Relaxed structures: K3BaSe2Cl

One point defect at a time was put into K3BaSe2Cl: Cl vacancy; Se-on-Cl antisite; K interstitial. The perfect cell has 28 atoms. Its lattice was held, and the atoms relaxed.

A neutral Cl vacancy in K3BaSe2Cl (P4/mmm), 28-atom cell, spin-polarized, relaxed in PBEsol (VASP):
{"group": "I4/mmm", "cell": {"a": 12.955, "c": 12.656}, "sites": [["Ba", "4d", 0, 0.5, 0.25], ["Ba", "4e", 0, 0, 0.2536], ["Cl", "2b", 0, 0, 0.5], ["Cl", "4c", 0, 0.5, 0], ["K", "8f", 0.25, 0.25, 0.25], ["K", "8i", 0, 0.2577, 0], ["K", "8j", 0, 0.2501, 0.5], ["Se", "16n", 0, 0.2493, 0.2497]]}

A neutral Se-on-Cl antisite in K3BaSe2Cl (P4/mmm), 28-atom cell, relaxed in PBEsol (VASP):
{"group": "I4/mmm", "cell": {"a": 12.955, "c": 12.656}, "sites": [["Ba", "4d", 0, 0.5, 0.25], ["Ba", "4e", 0, 0, 0.2452], ["Cl", "2b", 0, 0, 0.5], ["Cl", "4c", 0, 0.5, 0], ["K", "8f", 0.25, 0.25, 0.25], ["K", "8i", 0, 0.2461, 0], ["K", "8j", 0, 0.2488, 0.5], ["Se", "2a", 0, 0, 0], ["Se", "16n", 0, 0.2523, 0.2532]]}

A neutral K interstitial in K3BaSe2Cl (P4/mmm), 28-atom cell, spin-polarized, relaxed in PBEsol (VASP):
{"group": "I4/mmm", "cell": {"a": 12.955, "c": 12.656}, "sites": [["Ba", "8f", 0.25, 0.25, 0.25], ["Cl", "8h", 0.2483, 0.2483, 0], ["K", "2b", 0, 0, 0.5], ["K", "4d", 0, 0.5, 0.25], ["K", "4e", 0, 0, 0.2149], ["K", "8i", 0, 0.2487, 0], ["K", "8j", 0, 0.2934, 0.5], ["Se", "16n", 0, 0.2464, 0.2553]]}
